Relaxed structures from a DFT study of InCl3 adsorbed on bare bixbyite In2O3(111)

They can include metastable forms and reference structures, such as a clean host or a free molecule. Learned potentials proposed many of the starting structures, and made any amorphous part.

A slab (Cl3In49O72), relaxed in r2SCAN+rVV10 with the first 40 atoms held:
124
Lattice="14.3236 0 0 -7.1618 12.4046 0 0 0 29" pbc="T T F"
O -0.072 6.263 5
O 1.769 9.211 5
O -1.705 9.331 5
O 3.417 6.011 5.369
O -3.668 6.436 5.37
O 0.243 12.359 5.369
O 10.505 0.03 5.508
O 8.788 2.981 5.468
O 1.933 3.287 5.507
O 5.347 3.3 5.468
O 7.343 6.12 5.468
O 9.039 9.083 5.508
In -0.003 8.268 5.784
In 6.966 1.944 5.857
In 9.152 5.06 5.857
In 5.36 5.396 5.857
In -1.804 5.543 5.966
In 3.259 8.071 5.965
In -1.462 11.191 5.966
In 10.611 2.016 6.104
In 3.6 2.203 6.105
In 1.517 5.307 6.093
In 7.268 8.181 6.105
In -3.327 8.433 6.094
In 1.802 11.065 6.093
In 0.326 2.225 6.333
In -5.4 11.005 6.333
In 5.066 11.575 6.333
O 1.904 0.682 6.372
O 12.775 1.308 6.37
O 6.798 10.41 6.373
O 5.116 0.781 6.595
O 11.085 4.04 6.595
O 5.277 7.579 6.595
O -0.346 4.232 6.854
O 3.665 9.989 6.854
O -3.326 10.585 6.854
O 1.596 7.308 7.069
O -1.633 7.364 7.07
O 0.03 10.133 7.069
O 7.221 2.204 7.949
O 8.8 5.142 7.947
O 5.444 5.051 7.954
O 10.519 1.809 8.229
O 3.466 2.387 8.233
O 7.489 8.209 8.242
O 1.935 4.867 8.366
O -3.915 8.287 8.36
O 1.973 11.638 8.37
O 0.309 1.986 8.47
O -5.596 11.135 8.468
O 5.292 11.677 8.475
In 5.356 1.3 8.738
In 2.037 0.822 8.793
In 12.577 1.362 8.818
In 10.528 3.984 8.752
In 5.607 7.132 8.76
In 6.867 10.226 8.863
In -0.001 4.138 8.97
In 7.155 4.128 8.963
In -3.58 10.309 8.979
In 3.57 10.339 8.974
In 1.736 6.912 9.12
In -2.046 7.445 9.135
In 0.283 10.453 9.129
In 8.718 1.142 9.181
In 3.792 4.289 9.19
In 8.973 6.958 9.173
O -0.304 6.263 9.462
O 1.87 9.001 9.488
O -1.589 9.551 9.527
O -3.261 12.377 9.523
O -1.931 3.392 9.575
O 5.197 9.058 9.591
O 6.833 0.079 9.691
O 10.845 5.862 9.699
O 3.807 6.473 9.713
O 5.505 3.11 9.983
O 8.865 3.209 9.979
O 7.093 6.046 9.966
O 1.62 0.866 10.876
O 12.714 0.958 10.869
O 7.21 10.58 10.939
O 0.335 4.019 11.094
O -3.882 10.104 11.11
O 3.484 10.688 11.101
O 9.052 0.693 11.341
O 3.225 4.237 11.34
O 9.198 7.445 11.304
O -1.926 7.549 11.467
In -0.341 6.04 11.602
O 1.531 6.955 11.561
In 2.056 9.101 11.629
O 0.337 10.273 11.588
In -1.793 9.649 11.72
In -3.784 12.298 11.694
In 7.069 0.102 11.823
In -1.529 2.963 11.849
In 10.726 6.067 11.841
In 3.702 6.262 11.845
In 5.321 9.606 11.836
In 11.056 0.195 11.986
In 1.797 2.733 11.976
In 8.621 9.375 12.001
In 14.3 0.017 12.115
In 8.966 2.872 12.084
In 5.168 3.21 12.087
In 7.349 6.274 12.066
O -1.898 11.688 12.332
O -1.935 4.971 12.441
O 6.827 8.258 12.387
O 6.983 2.163 12.466
O 8.98 4.957 12.468
O 5.516 5.277 12.478
O 3.774 8.246 12.451
O 3.647 1.845 12.557
O 10.907 2.248 12.582
O 0.075 1.976 12.935
O 5.413 11.458 12.937
O -5.28 11.339 13.073
Cl -2.14 9.388 14.328
Cl 8.898 8.524 14.64
In -4.26 10.648 14.729
Cl -4.04 11.984 16.589
